Relaxed structures: R-3c LaCuO3(11-20) on P63/mcm Zr5Si3(10-10)

1 cell of LaCuO3(11-20) on 1 of Zr5Si3(10-10), with [1-10-1] along [0001]; the film is strained by +4.4% and +2.3% in the plane and −2.5% along its normal. The learned potential PET-MAD placed the film on the substrate, for up to three pairs of terminations. DFT then relaxed up to 6 Å on each side of the interface, with the rest of the substrate held and the rest of the film rigid, and the same atoms of each slab alone.

The interface (10 Cu, 10 La, 30 O, 12 Si and 20 Zr atoms), relaxed in r2SCAN+rVV10:
82
Lattice="5.5519 0 0 0 7.9853 0 0 0 40.32" pbc="T T F"
Si 4.166 0.907 6.857
Zr 1.386 1.825 6.859
Zr 4.159 6.162 6.858
Si 1.383 7.08 6.855
Zr 4.164 2.984 8.514
Zr 1.388 5.001 8.513
Zr 0.001 0 9.131
Zr 2.776 0.001 9.128
Si 1.389 2.439 9.452
Si 4.163 5.546 9.452
Si 4.165 1.565 11.01
Si 1.39 6.419 11.008
Zr 0.001 3.993 11.383
Zr 2.776 3.994 11.382
Zr 1.388 1.014 11.936
Zr 4.164 6.972 11.936
Zr 4.164 2.027 13.691
Si 1.388 3.107 13.691
Si 4.164 4.878 13.691
Zr 1.388 5.958 13.691
Zr 1.408 0.957 15.332
Zr 4.168 7.029 15.339
Zr 0.01 3.992 15.989
Zr 2.787 4.006 16.019
Si 4.204 1.57 16.381
Si 1.347 6.42 16.404
Si 1.373 2.305 17.71
Si 4.247 5.701 17.725
Zr 2.796 0.008 18.261
Zr 0.024 0.013 18.398
Zr 4.173 3.016 18.946
Zr 1.407 4.994 19.004
O 4.106 1.051 19.677
O 1.506 6.984 19.739
O 2.834 4.032 20.121
O 0.042 3.955 20.195
Cu 0.813 2.66 21.343
Cu 0.95 7.023 21.564
La 4.034 4.971 22.023
La 3.741 0.767 22.141
O 1.516 1.306 22.319
O 2.619 6.702 22.679
O 4.687 2.865 22.827
O 5.371 6.78 23.046
O 3.473 4.721 24.344
Cu 3.617 2.829 24.447
Cu 3.623 6.741 24.433
La 0.854 0.723 24.633
O 3.692 0.859 24.56
La 0.887 4.828 24.801
O 5.24 3.007 25.726
O 2.066 6.707 25.673
O 2.349 2.924 25.836
O 4.888 6.584 25.9
O 0.878 0.797 26.954
La 3.655 0.801 27.214
Cu 0.88 2.795 27.19
La 3.656 4.793 27.163
Cu 0.881 6.788 27.189
O 0.878 4.792 27.423
O 4.897 2.587 28.38
O 2.421 6.995 28.378
O 2.17 2.569 28.542
O 5.204 6.994 28.718
O 3.737 4.788 29.655
La 0.868 0.816 29.831
Cu 3.637 2.793 29.815
Cu 3.662 6.806 29.843
La 0.761 4.794 29.907
O 3.622 0.82 30.047
O 2.113 6.656 30.863
O 2.206 2.981 30.971
O 4.999 2.94 31.386
O 4.87 6.665 31.532
O 0.849 0.803 32.303
La 3.475 0.792 32.486
Cu 0.972 2.812 32.509
O 0.893 4.804 32.521
La 3.42 4.792 32.456
Cu 0.935 6.779 32.505
O 2.542 6.835 33.436
O 2.571 2.751 33.48

The strained slab of R-3c LaCuO3(11-20) alone (10 Cu, 10 La and 30 O atoms), relaxed in r2SCAN+rVV10:
50
Lattice="5.5519 0 0 0 7.9853 0 0 0 25.6" pbc="T T F"
O 2.603 2.772 6.536
O 2.624 6.849 6.482
Cu 1.052 6.824 7.447
O 0.745 0.824 7.529
Cu 1.018 2.797 7.465
La 3.538 4.812 7.468
La 3.561 0.827 7.555
O 1.11 4.802 7.638
O 4.966 2.879 8.436
O 5.08 6.732 8.549
O 2.298 7.058 8.993
O 2.22 2.595 9.104
O 3.532 4.819 9.957
La 0.857 0.796 10.107
La 0.911 4.836 10.108
Cu 3.725 2.822 10.153
Cu 3.701 6.79 10.153
O 3.899 0.798 10.285
O 5.246 3.058 11.275
O 5.035 6.542 11.49
O 2.245 6.634 11.469
O 2.485 2.913 11.663
O 0.927 0.8 12.56
La 3.704 0.804 12.82
Cu 0.929 2.797 12.796
La 3.705 4.795 12.77
Cu 0.929 6.791 12.796
O 0.927 4.794 13.03
O 4.946 2.589 13.986
O 2.469 6.998 13.985
O 2.219 2.571 14.148
O 5.252 6.997 14.324
O 3.785 4.791 15.262
La 0.916 0.819 15.437
Cu 3.686 2.796 15.422
Cu 3.711 6.809 15.449
La 0.81 4.797 15.513
O 3.67 0.823 15.654
O 2.161 6.659 16.469
O 2.255 2.984 16.577
O 5.047 2.942 16.993
O 4.918 6.667 17.139
O 0.898 0.805 17.91
La 3.523 0.795 18.092
Cu 1.02 2.815 18.115
O 0.942 4.806 18.127
La 3.469 4.794 18.062
Cu 0.984 6.781 18.111
O 2.59 6.837 19.042
O 2.619 2.754 19.087

The interface (10 Cu, 10 La, 30 O, 12 Si and 20 Zr atoms), relaxed in r2SCAN+rVV10:
82
Lattice="5.5519 0 0 0 7.9853 0 0 0 40.32" pbc="T T F"
Si 1.388 2.424 6.963
Si 4.164 5.566 6.968
Zr 0.004 0.004 7.321
Zr 2.769 0.005 7.324
Zr 4.163 2.988 7.806
Zr 1.382 5.007 7.8
Si 4.164 0.918 9.579
Zr 1.387 1.976 9.638
Zr 4.162 6.011 9.64
Si 1.386 7.067 9.579
Zr 4.16 2.982 11.354
Zr 1.387 5.004 11.354
Zr 0 0 11.903
Zr 2.776 0 11.903
Si 1.388 2.439 12.289
Si 4.164 5.546 12.289
Si 4.164 1.554 13.823
Si 1.388 6.432 13.823
Zr 0 3.993 14.209
Zr 2.776 3.993 14.209
Zr 1.394 0.993 14.732
Zr 4.177 6.992 14.758
Si 1.332 3.048 16.433
Si 4.21 4.908 16.441
Zr 4.226 2.055 16.544
Zr 1.363 5.928 16.53
Zr 1.425 1.042 18.411
Zr 2.794 3.912 18.524
Zr 4.132 6.811 18.537
Si 1.171 6.34 19.164
Si 4.398 1.591 19.308
O 3.166 0.406 19.59
O 1.707 2.666 19.722
O 3.861 5.122 19.744
Zr 0.076 4.016 19.914
Cu 0.137 6.622 21.261
Cu 5.115 1.946 21.568
O 0.196 4.157 21.814
La 2.495 0.455 22.077
La 2.763 4.675 22.065
O 4.1 6.665 22.377
O 3.538 2.49 22.706
O 1.323 6.52 22.944
O 0.711 1.598 23.071
O 2.505 4.329 24.33
Cu 2.625 2.321 24.424
La 5.341 0.024 24.528
Cu 2.583 6.309 24.473
O 2.803 0.283 24.592
La 5.496 4.091 24.61
O 4.225 2.458 25.657
O 1.027 6.056 25.697
O 3.922 6.039 25.786
O 1.419 2.443 25.896
O 5.415 0.253 26.892
Cu 5.417 2.25 27.128
La 2.641 4.248 27.102
Cu 5.417 6.244 27.128
La 2.64 0.257 27.152
O 5.415 4.247 27.362
O 3.882 2.042 28.318
O 1.405 6.451 28.317
O 1.085 2.081 28.655
O 4.202 6.402 28.661
O 2.635 4.248 29.652
La 5.416 0.254 29.804
Cu 2.627 2.235 29.784
La 5.415 4.248 29.815
Cu 2.654 6.255 29.784
O 2.65 0.252 29.979
O 4.175 2.354 30.809
O 1.109 6.153 30.808
O 1.367 2.308 31.488
O 3.908 6.157 31.502
O 5.424 0.247 32.311
La 2.629 0.242 32.43
Cu 5.27 2.258 32.449
La 2.629 4.237 32.424
O 5.448 4.242 32.453
Cu 0.006 6.22 32.457
O 3.652 2.233 33.367
O 1.617 6.254 33.381

The strained slab of R-3c LaCuO3(11-20) alone (10 Cu, 10 La and 30 O atoms), relaxed in r2SCAN+rVV10:
50
Lattice="5.5519 0 0 0 7.9853 0 0 0 25.6" pbc="T T F"
O 1.618 2.266 6.567
O 3.706 6.247 6.569
O 0.077 0.204 7.546
La 2.617 0.176 7.524
Cu 0.028 2.193 7.492
La 2.703 4.181 7.518
Cu 5.298 6.203 7.497
O 5.258 4.201 7.612
O 3.93 2.052 8.468
O 1.403 6.109 8.454
O 1.132 2.3 9.135
O 4.189 6.366 9.139
La 5.433 0.304 10.107
O 2.787 4.236 10.055
La 5.433 4.27 10.107
O 2.544 0.243 10.215
Cu 2.693 2.256 10.159
Cu 2.637 6.226 10.164
O 4.285 2.338 11.25
O 1.067 6.06 11.268
O 1.521 2.382 11.697
O 3.808 6.171 11.707
O 5.442 0.259 12.55
La 2.667 0.262 12.81
Cu 5.444 2.256 12.786
La 2.668 4.254 12.759
Cu 5.444 6.25 12.786
O 5.442 4.253 13.019
O 3.909 2.048 13.976
O 1.432 6.457 13.974
O 1.112 2.087 14.312
O 4.229 6.407 14.319
O 2.662 4.254 15.31
Cu 2.654 2.24 15.442
Cu 2.681 6.261 15.442
La 5.442 0.26 15.462
La 5.442 4.254 15.473
O 2.677 0.257 15.636
O 4.202 2.36 16.467
O 1.135 6.159 16.466
O 1.394 2.313 17.146
O 3.935 6.163 17.16
O 5.451 0.253 17.969
La 2.655 0.248 18.088
Cu 5.297 2.263 18.106
La 2.656 4.243 18.082
O 5.475 4.248 18.111
Cu 0.033 6.225 18.115
O 3.679 2.239 19.024
O 1.643 6.26 19.039

The interface (10 Cu, 10 La, 30 O, 12 Si and 20 Zr atoms), relaxed in r2SCAN+rVV10:
82
Lattice="5.5519 0 0 0 7.9853 0 0 0 40.32" pbc="T T F"
Si 1.388 2.424 6.886
Si 4.164 5.566 6.891
Zr 0.004 0.004 7.244
Zr 2.769 0.005 7.248
Zr 4.163 2.988 7.729
Zr 1.382 5.007 7.723
Si 4.164 0.918 9.503
Si 1.386 7.067 9.503
Zr 1.387 1.976 9.562
Zr 4.162 6.011 9.563
Zr 4.16 2.982 11.278
Zr 1.387 5.004 11.278
Zr 0 0 11.827
Zr 2.776 0 11.827
Si 1.388 2.439 12.212
Si 4.164 5.546 12.212
Si 4.164 1.554 13.747
Si 1.388 6.432 13.747
Zr 0 3.993 14.132
Zr 2.776 3.993 14.132
Zr 1.394 0.992 14.671
Zr 4.174 6.99 14.667
Si 1.364 3.037 16.379
Si 4.178 4.929 16.364
Zr 1.362 5.934 16.408
Zr 4.217 2.094 16.487
Zr 1.434 1.119 18.434
Zr 4.122 6.89 18.397
Zr 2.767 3.998 18.506
Si 1.172 6.36 18.965
Si 4.392 1.687 19.265
O 3.201 0.456 19.589
O 3.838 5.259 19.69
O 1.683 2.791 19.781
Zr 0.032 4.148 20.019
Cu 0.308 6.645 21.035
Cu 5.279 1.828 21.531
O 0.101 4.752 21.857
La 2.569 0.474 22.09
La 2.739 4.173 22.11
O 0.141 0.002 22.32
O 3.06 6.309 22.615
O 1.313 2.424 22.913
O 4.059 2.394 23.067
O 2.564 0.243 24.44
Cu 2.499 6.33 24.444
Cu 2.554 2.296 24.461
O 2.433 4.409 24.507
La 5.395 4.083 24.595
La 5.349 0.322 24.677
O 4.321 6.345 25.533
O 1.061 2.189 25.693
O 3.875 2.215 25.853
O 1.422 6.47 25.957
O 5.382 4.293 26.925
La 2.608 0.303 27.135
Cu 5.385 2.299 27.161
La 2.607 4.297 27.185
Cu 5.384 6.291 27.161
O 5.382 0.302 27.395
O 1.372 2.506 28.35
O 3.849 6.083 28.351
O 1.122 6.065 28.513
O 4.155 2.504 28.689
O 2.689 0.299 29.627
Cu 2.614 2.317 29.814
La 5.372 4.312 29.802
Cu 2.589 6.289 29.787
La 5.265 0.305 29.878
O 2.574 4.316 30.018
O 1.065 2.167 30.834
O 1.158 6.477 30.942
O 3.951 6.436 31.358
O 3.822 2.175 31.504
O 5.353 4.299 32.275
La 2.372 0.302 32.427
O 5.397 0.314 32.492
Cu 5.439 2.289 32.476
La 2.427 4.288 32.457
Cu 5.476 6.308 32.48
O 1.494 2.345 33.407
O 1.523 6.247 33.452
